Relaxed structures: amorphous SiO2/HfO2 with an oxide layer of 50% Ac and 50% Be

Each slab has the added oxide between SiO2 below and HfO2 above. Learned potentials melted, quenched and relaxed it. DFT then relaxed only its middle, for up to 12 steps.

A slab (Ac4Be4Hf24O106Si24), relaxed in r2SCAN:
162
Lattice="10.5 0 0 0 10.5 0 0 0 29" pbc="T T F"
O 5.556 5.339 5.411
O 2.915 6.08 5.438
O 4.749 7.971 5.531
O 3.831 10.454 5.45
O 6.627 9.704 5.554
O 1.243 9.675 5.685
Si 4.431 6.442 5.916
O 7.293 3.114 5.963
O 9.223 9.119 5.953
Si 5.069 9.499 5.99
O 1.045 4.351 6.072
O 0.517 7.113 6.07
Si 2.395 0.167 6.248
O 1.891 1.73 6.303
Si 1.555 5.878 6.327
O 9.864 2.401 6.374
Si 6.113 4.17 6.409
Si 0.204 8.68 6.462
Si 7.862 9.688 6.631
Si 0.844 2.901 6.808
Si 8.362 2.306 6.94
O 4.822 3.277 6.882
O 8.015 0.734 7.119
O 4.457 6.346 7.53
O 5.171 9.845 7.589
O 6.718 4.893 7.748
O 2.683 10.059 7.735
O 7.599 8.615 7.846
O 1.917 5.953 7.908
O 0.293 8.938 8.069
O 8.348 3.036 8.411
O 0.941 3.118 8.421
Si 4.509 2.993 8.461
Si 3.371 5.82 8.593
Si 4.021 10.445 8.571
O 3.85 1.557 8.66
Si 7.117 3.914 8.992
O 3.652 4.265 9.011
O 5.888 2.92 9.297
Si 7.781 8.794 9.472
Si 0.372 9.193 9.634
O 3.543 6.803 9.848
Si 1.057 3.717 9.902
O 3.851 9.511 9.882
O 7.051 10.182 9.889
O 0.828 0.185 10.079
O 9.326 8.865 10.104
O 7.122 7.491 10.185
O 7.417 4.832 10.256
O 0.773 5.139 10.34
O 1.444 8.253 10.375
Si 3.088 8.201 10.545
O 1.493 2.548 10.888
Si 7.313 6.194 11.108
Si 6.888 0.281 11.408
Si 1.164 1.048 11.433
O 7.787 1.652 11.615
O 5.376 0.667 11.758
O 8.739 6.213 11.908
O 3.412 8.151 12.087
O 10.217 1.006 12.207
O 9.568 3.582 12.285
O 6.176 6.117 12.286
O 5.572 3.599 12.365
O 7.477 9.608 12.361
O 2.27 0.599 12.482
Si 9.029 2.063 12.571
Si 9.206 5.019 12.982
Hf 4.924 1.961 13.205
Ac 9.687 8.427 13.208
Si 6.13 4.804 13.29
Be 6.72 8.78 13.47
O 7.764 4.582 13.716
O 10.265 5.812 13.856
Be 2.291 1.169 14.029
Hf 3.544 8.659 13.977
O 8.728 1.822 14.143
O 5.443 9.299 14.104
O 3.282 2.41 14.17
O 7.765 8.159 14.405
O 1.299 8.537 14.48
Be 9.916 1.049 14.806
O 0.922 1.318 14.839
O 6.057 1.803 14.8
O 5.569 4.569 14.765
O 3.547 7.012 14.906
O 3.034 10.416 14.974
O 9.678 10.108 15.376
Hf 7.197 3.357 15.633
Ac 1.501 6.205 15.631
Hf 1.241 10.043 15.884
Ac 7.078 10.028 15.947
O 9.057 3.797 16.183
Ac 3.753 2.837 16.591
O 7.611 1.827 17.083
O 6.12 4.017 17.239
O 1.837 4.353 17.233
O 2.326 0.797 17.348
O 2.158 8.671 17.252
O 10.476 7.101 17.369
O 5.391 8.65 17.448
O 5.077 0.947 17.517
Hf 9.196 2.933 17.946
O 10.13 1.049 17.957
Hf 3.844 9.88 17.975
O 8.109 7.615 18.307
O 8.589 5.084 18.431
Si 9.305 6.55 18.363
Be 9.3 10.415 18.742
O 7.759 10.197 18.758
Hf 6.445 1.327 19.029
Hf 1.387 1.131 19.144
Hf 6.584 4.562 19.111
Hf 1.346 8.024 19.084
Hf 6.445 8.27 19.106
O 2.714 2.704 19.195
Hf 1.802 4.445 19.212
O 2.435 6.407 19.202
O 7.828 2.844 19.405
O 0.173 3.097 19.475
O 5.708 6.409 19.509
O 2.52 9.847 19.505
O 5.322 3.008 19.61
O 10.42 9.764 19.578
O 5.241 9.987 19.632
O 10.287 6.58 19.682
O 1.192 1.183 21.261
O 6.442 1.183 21.259
O 1.194 4.684 21.264
O 6.443 4.685 21.261
O 1.196 8.178 21.266
O 6.444 8.181 21.262
O 3.916 1.191 21.455
O 9.165 1.182 21.453
O 3.914 4.694 21.457
O 9.166 4.686 21.457
O 3.916 8.189 21.457
O 9.167 8.183 21.457
Hf 5.03 2.942 21.743
Hf 10.281 2.935 21.744
Hf 5.033 6.44 21.745
Hf 10.285 6.435 21.749
Hf 5.031 9.939 21.743
Hf 10.281 9.934 21.744
Hf 2.445 1.19 22.845
Hf 7.693 1.183 22.844
Hf 2.445 4.69 22.849
Hf 7.696 4.684 22.846
Hf 7.697 8.183 22.846
Hf 2.448 8.188 22.85
O 1.149 2.94 23.219
O 6.399 2.938 23.218
O 1.154 6.434 23.224
O 6.404 6.435 23.219
O 1.15 9.94 23.219
O 6.398 9.938 23.218
O 3.592 2.941 23.269
O 8.841 2.932 23.267
O 3.597 6.442 23.276
O 8.845 6.435 23.274
O 3.591 9.941 23.268
O 8.841 9.933 23.268

A slab (Ac4Be4Hf24O106Si24), relaxed in r2SCAN:
162
Lattice="10.5 0 0 0 10.5 0 0 0 28" pbc="T T F"
O 7.792 6.409 5.025
O 9.318 0.576 5.139
O 5.131 6.697 5.133
O 4.4 3.028 5.215
O 6.5 4.325 5.178
O 0.735 9.336 5.163
O 9.634 3.344 5.309
O 1.735 3.892 5.4
O 2.828 7.731 5.422
O 7.236 1.981 5.464
O 10.344 5.91 5.516
Si 6.416 5.857 5.6
Si 8.843 1.992 5.799
Si 5.953 2.95 5.78
O 9.013 8.357 5.779
Si 0.259 4.372 5.92
Si 9.833 9.723 5.875
Si 9.035 6.769 5.981
Si 2.049 9.017 6.02
Si 3.193 3.701 6.128
O 2.794 10.474 6.128
Si 3.943 6.858 6.236
O 3.531 5.275 6.609
O 6.294 5.914 7.229
O 3.059 2.506 7.251
O 9.304 1.963 7.368
O 5.747 2.725 7.369
Si 2.815 0.906 7.48
O 0.318 4.396 7.547
O 4.352 7.884 7.472
O 1.593 8.544 7.503
O 9.842 10.011 7.475
O 8.743 6.346 7.553
Si 10.226 0.905 8.202
O 1.346 0.961 8.171
Si 7.461 5.685 8.331
O 3.918 0.04 8.366
O 7.516 4.09 8.648
Si 4.286 8.956 8.724
Si 6.1 3.293 8.81
O 1.62 6.376 8.782
Si 0.959 4.916 8.966
Si 1.646 7.956 8.972
O 4.931 4.293 9.338
O 2.218 4.027 9.474
O 5.72 8.845 9.466
O 7.001 6.466 9.643
O 9.653 0.88 9.701
O 3.045 8.424 9.665
O 0.39 8.489 9.803
O 6.161 2.06 9.852
O 10.379 5.057 10.16
Si 3.601 4.16 10.315
Si 6.764 7.927 10.318
O 8.245 8.6 10.309
Si 9.734 8.505 10.919
O 3.804 2.677 11.023
Si 5.213 1.881 11.15
Si 9.737 0.893 11.319
O 3.729 5.291 11.432
O 4.867 0.346 11.454
Si 9.906 5.457 11.682
O 0.406 1.838 11.788
O 10.023 7.176 11.846
O 6.256 7.602 11.794
O 9.931 9.818 11.847
O 8.391 5.122 11.854
O 8.296 1.337 11.951
O 6.046 2.517 12.419
Ac 6.193 5.172 12.61
O 3.987 8.748 12.581
Si 3.883 10.335 12.673
O 2.392 0.37 12.808
O 0.459 5.008 12.848
Be 1.368 1.52 12.877
Be 5.379 8.097 13.011
Si 7.454 2.021 13.137
Ac 2.463 6.818 13.055
O 8.08 3.28 13.889
O 4.811 6.799 13.919
O 4.562 0.317 14.094
O 6.348 8.837 14.133
O 7.092 0.925 14.298
O 1.231 2.112 14.292
O 1.202 8.278 14.347
Be 6.003 10.303 14.318
Ac 9.496 7.841 14.701
Hf 0.69 3.987 14.777
O 7.326 6.217 14.768
O 2.445 4.924 14.892
O 5.688 4.213 15.085
O 9.615 5.101 15.398
Hf 5.842 7.416 15.547
Ac 2.552 0.407 15.596
Be 8.034 1.018 15.587
Hf 7.746 4.349 15.663
O 8.799 10.199 15.763
Hf 4.039 4.451 16.055
O 4.816 9.107 16.312
O 7.886 2.282 16.509
O 3.632 2.499 16.465
O 0.663 3.301 16.685
O 4.353 6.479 16.699
O 10.438 8.345 17.009
O 7.463 7.765 17.053
O 7.154 4.961 17.508
Hf 8.74 9.47 17.618
O 3.617 0.381 18.039
O 6.802 10.455 18.011
O 4.147 4.439 18.139
Hf 5.077 9.563 18.13
O 1.757 5.625 18.263
O 9.657 5.679 18.426
Hf 7.745 1.846 18.523
Hf 3.902 2.361 18.491
Hf 0.451 3.946 18.46
O 9.24 0.531 18.571
Hf 3.711 6.352 18.63
Hf 7.762 6.446 18.58
Hf 0.516 7.243 18.554
O 5.499 7.726 19.018
O 2.396 7.962 19.041
O 5.823 2.517 19.084
O 2.102 2.922 19.148
O 9.208 3.104 19.122
O 9.126 8.057 19.163
O 0.484 1.476 20.759
O 3.981 1.478 20.758
O 7.482 1.478 20.76
O 0.483 6.728 20.75
O 3.984 6.729 20.75
O 7.485 6.729 20.752
O 0.484 4.003 20.948
O 3.98 4.003 20.945
O 7.482 4.005 20.948
O 0.483 9.255 20.948
O 3.988 9.256 20.947
O 7.487 9.258 20.945
Hf 2.232 2.886 21.241
Hf 5.731 2.889 21.238
Hf 9.232 2.888 21.239
Hf 2.236 8.14 21.231
Hf 5.737 8.14 21.231
Hf 9.234 8.14 21.234
Hf 0.484 0.223 22.342
Hf 3.986 0.224 22.341
Hf 7.485 0.224 22.342
Hf 0.485 5.476 22.336
Hf 3.983 5.476 22.334
Hf 7.484 5.477 22.336
O 2.231 1.517 22.716
O 5.729 1.521 22.714
O 9.235 1.519 22.714
O 2.232 6.769 22.703
O 5.734 6.772 22.706
O 9.236 6.77 22.708
O 2.234 4.327 22.765
O 5.731 4.331 22.76
O 9.232 4.329 22.763
O 2.236 9.574 22.761
O 5.739 9.577 22.763
O 9.232 9.575 22.766

A slab (Ac4Be4Hf24O106Si24), relaxed in r2SCAN:
162
Lattice="10.5 0 0 0 10.5 0 0 0 29" pbc="T T F"
O 3.676 7.601 5.399
O 3.082 10.198 5.532
O 5.307 5.463 5.614
O 2.122 2.226 5.695
O 2.661 4.949 5.689
O 0.123 4.007 5.89
O 5.762 9.239 5.905
Si 3.829 6.07 5.996
O 0.396 0.261 6.123
O 7.866 4.524 6.148
O 7.292 7.121 6.139
Si 4.127 9.036 6.078
O 8.884 2.026 6.248
O 8.358 9.813 6.202
Si 1.979 0.696 6.271
Si 1.704 3.715 6.252
Si 6.698 5.622 6.495
Si 9.169 3.607 6.573
Si 7.172 8.71 6.571
Si 9.377 0.523 6.701
O 3.804 6.419 7.579
O 4.008 9.13 7.694
O 2.336 0.606 7.866
O 1.901 3.538 7.855
O 6.119 5.39 8.046
O 9.402 3.874 8.158
O 7.287 8.563 8.205
O 9.405 0.626 8.328
O 8.967 6.445 8.442
Si 3.455 10.267 8.69
Si 4.685 5.792 8.77
Si 9.754 5.168 9.063
O 0.86 5.498 9.115
Si 8.414 7.812 9.116
O 4.608 0.813 9.212
Si 1.998 4.318 9.243
O 3.575 4.709 9.409
O 9.705 8.827 9.421
Si 9.808 10.453 9.729
O 2.741 9.546 9.944
O 5.023 6.578 10.13
O 0.656 0.734 10.268
O 1.421 3.334 10.388
O 7.722 7.476 10.503
O 9.229 4.938 10.587
Si 4.634 1.059 10.815
O 8.667 0.207 10.853
Si 1.523 1.879 11.086
O 3.186 1.722 11.198
O 5.892 1.915 11.267
Si 3.146 9.346 11.512
O 4.595 10.132 11.625
Si 4.606 6.79 11.682
O 3.317 7.756 11.709
O 7.473 3.703 12.128
Si 8.747 4.72 12.127
Si 7.48 7.53 12.072
O 5.92 7.401 12.369
Si 8.62 10.372 12.441
O 1.118 1.852 12.632
Si 6.709 2.364 12.62
O 2.117 9.869 12.616
O 4.179 5.602 12.722
O 8.214 6.216 12.73
O 7.895 8.937 12.72
O 7.753 1.12 13.075
O 9.862 4.212 13.126
O 10.038 10.159 13.106
Be 0.853 0.438 13.253
O 5.707 2.478 13.855
Ac 3.321 1.704 14.192
Si 4.024 6.088 14.294
O 4.197 7.712 14.326
Be 9.597 3.659 14.541
Ac 1.329 8.425 14.655
O 4.773 10.351 14.743
O 1.304 0.363 14.822
O 2.495 5.842 14.809
O 8.163 3.632 15.144
O 5.085 5.338 15.256
O 10.164 6.581 15.331
Si 4.71 8.894 15.391
O 0.254 3.705 15.599
Ac 7.804 5.924 15.689
Be 0.075 0.272 15.794
Ac 7.2 1.389 15.847
O 6.147 8.413 16.006
O 9.612 1.378 16.089
O 3.537 3.173 16.138
Hf 1.012 5.454 16.105
O 10.226 9.283 16.209
Be 4.492 4.382 16.31
O 3.428 8.807 16.412
Hf 9.95 2.864 17.453
O 1.597 6.917 17.536
O 9.025 4.878 17.574
O 5.449 0.086 17.678
O 1.405 1.845 17.68
O 4.548 4.618 17.819
O 8.053 2.313 17.904
O 1.221 4.4 17.929
O 8.21 10.059 17.918
O 8.011 7.399 18.014
Hf 6.499 8.841 18.026
Hf 2.873 3.227 18.107
Hf 9.826 8.77 18.145
O 1.277 9.554 18.223
Hf 2.944 8.369 18.344
O 4.982 7.556 18.491
Hf 8.531 5.753 19.325
Hf 1.311 0.669 19.396
O 3.239 1.78 19.413
O 10.098 1.865 19.363
O 10.152 7.126 19.384
Hf 4.977 0.711 19.543
Hf 8.244 0.975 19.465
Hf 1.236 5.827 19.465
Hf 4.692 5.792 19.465
O 6.6 5.192 19.76
O 2.906 6.973 19.785
O 6.477 1.864 19.884
O 3.011 4.463 19.872
O 6.483 9.661 19.927
O 3.208 9.772 19.851
O 9.947 9.894 19.878
O 10.079 4.615 19.996
O 1.305 0.465 21.575
O 4.806 0.468 21.569
O 8.296 0.467 21.572
O 1.307 5.717 21.579
O 4.81 5.72 21.581
O 8.299 5.718 21.583
O 1.31 3.188 21.768
O 4.807 3.191 21.773
O 8.305 3.191 21.771
O 1.309 8.438 21.771
O 4.811 8.437 21.774
O 8.307 8.437 21.771
Hf 3.058 4.304 22.062
Hf 6.556 4.308 22.065
Hf 10.058 4.304 22.06
Hf 3.061 9.552 22.055
Hf 6.558 9.554 22.055
Hf 10.057 9.553 22.056
Hf 1.308 1.715 23.158
Hf 4.806 1.714 23.158
Hf 8.304 1.717 23.157
Hf 1.309 6.967 23.163
Hf 4.81 6.967 23.168
Hf 8.307 6.968 23.167
O 3.06 0.418 23.528
O 6.553 0.421 23.529
O 10.05 0.42 23.528
O 3.058 5.67 23.537
O 6.555 5.671 23.545
O 10.059 5.67 23.535
O 3.055 2.86 23.587
O 6.556 2.863 23.587
O 10.059 2.861 23.58
O 3.059 8.112 23.585
O 6.561 8.116 23.589
O 10.058 8.113 23.585

A slab (Ac4Be4Hf24O106Si24), relaxed in r2SCAN:
162
Lattice="10.5 0 0 0 10.5 0 0 0 29" pbc="T T F"
O 2.317 4.683 5.434
O 4.77 3.497 5.627
O 10.159 4.002 5.596
O 4.715 6.122 5.704
O 7.372 3.883 5.986
Si 3.841 4.795 6.026
O 1.594 2.268 6.207
Si 1.159 3.825 6.222
O 6.919 7.622 6.238
O 6.469 1.469 6.459
Si 6.066 3.047 6.51
Si 8.874 3.632 6.548
O 2.811 0.039 6.58
O 8.157 9.908 6.581
Si 5.41 7.195 6.714
O 8.982 2.022 6.841
O 4.389 8.449 6.782
O 9.612 7.793 6.995
Si 7.846 0.887 7.137
Si 8.081 8.376 7.122
Si 2.26 1.358 7.356
Si 3.17 9.232 7.473
O 3.602 4.779 7.625
O 1.856 8.238 7.64
O 1.033 4.197 7.809
O 8.996 4.578 7.87
O 5.712 3.369 8.082
Si 0.318 7.854 8.115
O 3.384 2.216 8.169
O 5.585 6.609 8.229
O 1.217 0.791 8.459
Si 4.162 3.597 8.568
O 7.768 0.681 8.722
Si 10.361 4.846 8.723
O 7.567 8.204 8.681
O 3.718 9.927 8.85
O 0.245 6.421 8.889
O 10.392 9.069 9.092
Si 6.451 7.279 9.423
Si 0.491 0 9.655
O 4.201 4.536 9.951
O 5.645 8.511 10.123
O 10.308 4.277 10.202
Si 4.109 8.936 10.173
O 9.82 0.858 10.278
Si 8.17 1.101 10.255
O 3.387 7.405 10.279
O 7.798 2.597 10.529
O 7.117 6.391 10.548
Si 3.536 5.813 10.857
O 1.414 9.926 10.86
O 2.083 5.205 11.152
O 7.576 10.459 11.202
O 4.214 2.067 11.374
Si 0.579 4.816 11.518
Ac 8.579 8.488 11.49
Ac 6.286 3.955 11.585
O 4 9.765 11.622
O 4.436 5.829 12.176
O 10.496 6.22 12.154
Si 3.833 0.93 12.368
Si 1.339 9.805 12.507
O 0.386 3.62 12.601
O 8.52 4.566 12.806
Be 3.631 8.721 12.819
O 2.317 0.546 12.961
O 2.125 8.383 12.952
O 10.343 9.633 13.04
O 8.984 1.716 13.175
Si 9.396 3.226 13.235
Be 9.419 5.761 13.185
O 4.744 8.112 13.552
O 7.499 8.603 13.645
O 4.757 0.998 13.713
Be 4.53 6.413 13.681
O 6.431 3.22 13.838
O 6.082 6.346 14.384
Hf 1.24 6.786 14.351
Si 6.173 8.003 14.356
O 9.73 6.338 14.52
Si 5.504 2.168 14.62
O 3.256 6.079 14.622
Ac 8.852 0.12 14.937
O 9.47 3.553 14.865
O 1.362 4.55 15.195
O 4.379 3.141 15.329
O 1.115 8.148 15.598
O 6.435 1.379 15.702
O 0.564 1.863 15.813
Si 0.3 3.466 15.795
Ac 7.735 5.145 15.839
O 6.066 8.671 15.801
Hf 3.265 4.549 16.053
O 10.407 4.047 17.244
O 2.449 2.98 17.305
O 10.393 10.112 17.251
O 7.962 3.102 17.417
O 9.96 6.723 17.365
O 7.832 10.223 17.412
O 7.327 6.838 17.547
O 2.417 9.998 17.478
Hf 1.28 1.182 17.601
O 1.883 6.322 17.588
Hf 0.886 8.271 17.638
O 4.256 5.092 17.704
Hf 6.649 1.566 17.765
Hf 6.432 8.641 17.759
Be 0.389 5.499 17.879
O 5.353 10.465 18.244
O 5.322 2.715 18.569
O 4.694 8.041 18.616
O 10.313 1.57 18.932
Hf 3.377 6.496 18.935
Hf 3.542 3.187 19.004
Hf 9.141 3.451 19.046
Hf 8.775 6.712 19.047
Hf 3.657 9.883 19.023
Hf 9.121 10.258 19.005
O 10.097 8.466 19.209
O 10.239 5.169 19.304
O 2.641 1.32 19.378
O 2.292 8.284 19.424
O 7.755 1.367 19.509
O 7.739 4.9 19.537
O 7.589 8.534 19.51
O 2.547 4.819 19.64
O 3.606 3.14 21.162
O 8.857 3.137 21.166
O 3.602 6.647 21.16
O 8.854 6.636 21.164
O 3.608 10.138 21.158
O 8.86 10.131 21.166
O 1.081 3.14 21.354
O 6.334 3.138 21.36
O 1.078 6.641 21.354
O 6.329 6.638 21.357
O 1.083 10.139 21.353
O 6.334 10.138 21.359
Hf 2.199 1.389 21.643
Hf 2.195 4.892 21.645
Hf 2.198 8.39 21.642
Hf 7.447 8.388 21.649
Hf 7.449 1.387 21.652
Hf 7.446 4.89 21.65
Hf 4.862 3.137 22.746
Hf 10.114 3.137 22.747
Hf 4.859 6.64 22.745
Hf 10.112 6.638 22.746
Hf 4.862 10.137 22.744
Hf 10.117 10.135 22.745
O 3.57 1.391 23.115
O 8.823 1.39 23.121
O 3.566 4.894 23.116
O 8.82 4.89 23.12
O 3.569 8.394 23.116
O 8.82 8.387 23.122
O 0.763 1.387 23.167
O 6.01 1.387 23.172
O 0.76 4.889 23.169
O 6.007 4.889 23.172
O 0.762 8.389 23.169
O 6.01 8.386 23.172

A slab (Ac4Be4Hf24O106Si24), relaxed in r2SCAN:
162
Lattice="10.5 0 0 0 10.5 0 0 0 29" pbc="T T F"
O 1.498 8.148 5.352
O 4.139 8.991 5.482
O 9.318 9.075 5.454
O 6.758 9.815 5.721
O 3.448 6.298 5.772
Si 2.994 7.885 5.955
Si 0.307 8.926 6.143
O 0.81 10.486 6.247
Si 5.265 9.789 6.408
Si 8.231 9.89 6.38
O 5.073 0.924 6.582
O 8.931 0.849 6.772
O 4.364 3.748 6.813
O 0.397 2.699 7.024
Si 3.603 5.219 7.033
Si 0.012 1.104 7.135
Si 4.455 2.186 7.419
O 2.082 4.79 7.463
O 2.952 1.601 7.618
O 2.825 8.132 7.563
O 10.45 8.149 7.562
O 5.263 8.869 7.785
O 8.076 9.159 7.813
Si 1.056 3.74 8.133
O 4.382 6.175 8.141
O 8.307 6.559 8.233
Si 4.171 7.804 8.421
Si 9.045 8.014 8.391
O 0.596 0.721 8.633
O 5.297 2.321 8.818
O 6.665 4.502 8.934
O 10.365 4.466 8.94
Si 2.056 1.378 8.951
O 7.881 1.954 9.286
O 1.807 2.921 9.365
Si 6.665 2.937 9.446
Si 7.562 5.735 9.41
O 3.938 8.377 9.932
O 2.822 0.412 9.951
O 6.665 6.928 10.09
O 8.988 8.248 10.051
Si 9.985 4.344 10.528
O 8.6 5.222 10.556
Si 3.13 9.541 10.735
Si 7.602 7.981 10.935
O 6.539 3.078 11.097
O 9.833 2.917 11.177
O 1.749 8.847 11.179
O 6.885 9.39 11.21
Ac 8.616 0.992 11.405
O 0.589 5.115 11.486
O 4.162 10.217 11.889
Be 5.688 9.375 12.236
O 7.688 7.191 12.391
Si 0.745 8.778 12.485
O 10.146 9.934 12.529
Si 6.113 3.596 12.554
O 5.781 5.196 12.629
O 0.009 7.312 12.679
O 5.196 7.918 12.736
O 4.876 2.526 12.855
Si 0.366 5.76 12.931
Si 6.264 6.726 13.036
Si 4.581 0.915 13.075
O 6.021 0.167 13.285
O 7.403 3.362 13.543
O 1.758 9.002 13.706
O 9.758 4.819 13.854
O 9.46 1.889 14.03
O 1.596 5.776 14.002
O 3.518 0.756 14.261
Si 8.885 3.356 14.267
O 6.324 6.814 14.668
Ac 3.51 7.758 14.849
Be 2.323 4.808 14.964
O 3.807 4.88 15.14
Ac 0.55 0.043 15.258
Be 3.541 1.626 15.546
Ac 6.84 0.09 15.681
O 4.843 2.407 15.799
O 8.916 3.702 15.878
O 6.232 4.603 15.911
Si 6.845 6.093 16.024
O 8.889 9.352 15.975
Si 4.739 3.987 16.14
O 1.438 4.325 16.087
Hf 10.177 5.385 16.094
O 8.431 6.381 16.114
O 5.167 8.953 16.145
O 1.848 8.706 16.207
O 2.312 1.734 16.43
O 6.344 6.685 17.448
O 0.125 6.964 17.502
O 7.499 1.433 17.584
O 4.122 4.079 17.698
O 3.493 7.058 17.717
O 10.401 1.884 17.752
Hf 1.553 3.038 17.756
Hf 8.968 8.496 17.777
O 10.233 4.435 17.878
O 0.132 9.656 17.928
O 7.044 9.34 17.989
Hf 1.859 8.408 18.148
Hf 5.165 8.389 18.11
O 3.518 9.679 18.098
Hf 8.626 3.016 18.211
O 6.832 3.97 18.327
Be 5.354 3.354 18.76
O 5.226 1.777 19.123
O 8.625 6.886 19.148
Hf 7.096 0.447 19.337
O 1.946 1.695 19.282
Hf 3.513 5.717 19.305
Hf 0.058 0.556 19.402
Hf 6.915 5.706 19.385
Hf 10.458 5.825 19.376
Hf 3.615 0.586 19.472
O 1.807 4.389 19.5
O 1.725 6.903 19.601
O 5.239 6.926 19.647
O 8.849 9.68 19.724
O 8.764 1.723 19.756
O 5.114 4.405 19.935
O 8.797 4.453 19.887
O 1.718 9.712 19.895
O 5.333 9.743 19.852
O 0.018 0.337 21.499
O 3.503 0.329 21.494
O 7.022 0.331 21.499
O 0.019 5.586 21.494
O 3.519 5.582 21.497
O 7.001 5.585 21.499
O 0.013 3.063 21.697
O 3.512 3.053 21.68
O 7.007 3.058 21.686
O 0.018 8.309 21.686
O 3.516 8.305 21.688
O 7.019 8.309 21.696
Hf 1.766 4.176 21.977
Hf 5.258 4.178 21.982
Hf 8.76 4.174 21.979
Hf 1.766 9.426 21.98
Hf 5.265 9.42 21.978
Hf 8.769 9.428 21.985
Hf 0.014 1.59 23.083
Hf 3.51 1.589 23.075
Hf 7.01 1.592 23.077
Hf 0.018 6.842 23.077
Hf 3.515 6.838 23.081
Hf 7.014 6.838 23.083
O 5.26 0.298 23.441
O 1.767 5.549 23.449
O 8.763 5.548 23.445
O 1.761 0.298 23.455
O 8.768 0.3 23.456
O 1.767 2.74 23.506
O 5.257 2.739 23.506
O 8.756 2.739 23.505
O 5.26 5.546 23.459
O 1.765 7.99 23.507
O 5.264 7.988 23.508
O 8.77 7.988 23.509

A slab (Ac4Be4Hf24O106Si24), relaxed in r2SCAN:
162
Lattice="10.5 0 0 0 10.5 0 0 0 29" pbc="T T F"
O 9.98 6.447 5.371
O 8.835 9.25 5.392
O 1.002 4.284 5.717
O 8.344 1.584 5.798
Si 9.176 7.733 6.009
O 3.7 4.014 6.135
O 8.813 4.104 6.112
O 4.013 0.08 6.173
O 2.123 1.965 6.238
Si 10.143 5.045 6.211
O 7.734 7.048 6.202
O 5.351 8.254 6.165
Si 8.335 0.041 6.321
O 6.27 3.27 6.383
Si 2.203 3.553 6.543
Si 7.845 2.907 6.634
O 1.362 9.98 6.596
O 6.756 10.362 6.66
Si 2.582 0.539 6.825
O 5.545 5.747 6.753
Si 5.262 9.753 6.789
Si 6.294 7.138 6.883
Si 5.084 4.227 6.951
O 10.095 8.07 7.306
O 9.394 0.018 7.576
Si 0.196 9.522 7.662
O 10.331 5.324 7.814
O 1.98 3.914 8.131
O 7.871 2.614 8.249
O 2.798 0.661 8.424
O 6.611 7.559 8.43
O 4.989 9.603 8.376
O 4.756 4.007 8.52
Si 0.583 4.335 8.86
O 10.26 2.956 9.033
O 0.914 9.46 9.11
Si 5.512 8.386 9.331
Si 8.784 2.558 9.603
Si 3.845 3.735 9.735
O 4.215 7.604 9.856
Si 2.74 0.897 10.002
O 3.654 2.281 10.217
O 8.747 1.152 10.313
O 0.56 4.933 10.377
O 6.514 8.959 10.48
O 8.573 3.867 10.608
O 3.746 4.852 10.845
O 3.664 10.275 10.775
O 1.504 1.115 10.942
Be 3.283 8.126 10.935
Ac 10.211 10.03 11.144
Si 9.916 4.257 11.485
O 1.884 7.951 11.606
Si 6.801 9.253 12.009
O 0.053 2.994 12.186
O 4.239 8.523 12.241
Si 4.164 10.172 12.34
O 5.756 0.018 12.508
Si 3.758 5.087 12.483
O 8.216 9.731 12.505
O 9.512 5.276 12.718
O 2.265 5.586 12.844
O 4.87 6.142 12.956
Si 1.808 7.184 13.022
O 6.478 8.037 13.081
O 4.194 3.749 13.25
O 3.228 0.132 13.529
Si 4.871 7.66 13.527
O 0.386 7.321 13.72
Ac 1.483 2.143 13.761
O 2.986 7.614 14.133
O 0.161 0.125 14.199
Si 9.535 4.755 14.29
Be 9.62 7.423 14.517
O 8.412 3.718 14.582
O 0.515 4.375 14.847
Ac 7.01 10.087 14.846
Si 4.728 3.674 14.87
O 6.02 2.752 14.958
O 5.05 8.422 14.997
Be 7.542 2.698 15.178
O 9.176 8.723 15.191
O 9.135 6.124 15.264
O 3.37 2.944 15.387
Si 0.023 9.639 15.448
Hf 3.254 9.372 15.556
O 4.828 5.091 15.736
O 8.244 1.408 15.812
O 1.353 8.729 15.798
O 4.713 0.477 15.944
O 2.149 0.73 15.886
Be 3.497 1.573 16.041
Ac 1.492 5.989 16.396
O 10.248 10.219 17.016
O 3.543 7.269 17.242
O 6.801 7.451 17.314
Hf 8.578 6.304 17.362
Hf 5.246 6.085 17.471
O 10.264 7.401 17.467
O 6.891 10.088 17.464
O 3.335 9.802 17.633
Hf 8.563 1.011 17.711
O 3.396 1.88 17.688
O 6.666 2.062 17.709
O 10.441 2.054 17.651
Hf 1.538 0.729 17.823
O 9.698 4.801 17.923
O 7.071 4.969 17.855
Hf 5.133 0.632 17.958
O 1.777 4.417 18.452
O 4.806 4.537 18.739
Hf 0.011 3.45 19.026
Hf 3.32 8.365 19.038
Hf 6.909 8.676 19.015
Hf 3.28 3.326 19.118
Hf 6.65 3.433 19.058
Hf 10.337 8.56 19.055
O 8.7 9.857 19.146
O 1.425 9.789 19.186
O 8.559 2.408 19.413
O 5.103 7.188 19.426
O 8.513 7.236 19.418
O 5.157 9.715 19.362
O 1.62 7.294 19.545
O 1.615 2.036 19.564
O 5.06 2.076 19.594
O 3.326 3.21 21.171
O 6.831 3.215 21.174
O 10.328 3.212 21.168
O 3.341 8.464 21.179
O 6.837 8.466 21.183
O 10.332 8.461 21.18
O 3.332 0.688 21.369
O 6.833 0.692 21.375
O 10.333 0.687 21.362
O 3.332 5.941 21.366
O 6.832 5.942 21.373
O 10.333 5.94 21.366
Hf 1.581 1.806 21.653
Hf 5.081 1.806 21.66
Hf 8.584 1.807 21.656
Hf 1.583 7.057 21.661
Hf 5.084 7.058 21.665
Hf 8.584 7.06 21.666
Hf 3.329 4.471 22.753
Hf 6.831 4.471 22.757
Hf 10.33 4.47 22.751
Hf 3.334 9.722 22.76
Hf 6.834 9.724 22.765
Hf 10.335 9.725 22.758
O 1.579 3.181 23.121
O 5.08 3.181 23.127
O 8.581 3.182 23.125
O 1.586 8.432 23.13
O 5.084 8.434 23.135
O 8.584 8.433 23.138
O 1.581 0.374 23.184
O 5.081 0.374 23.189
O 8.588 0.375 23.186
O 1.581 5.62 23.182
O 5.078 5.62 23.188
O 8.583 5.622 23.186
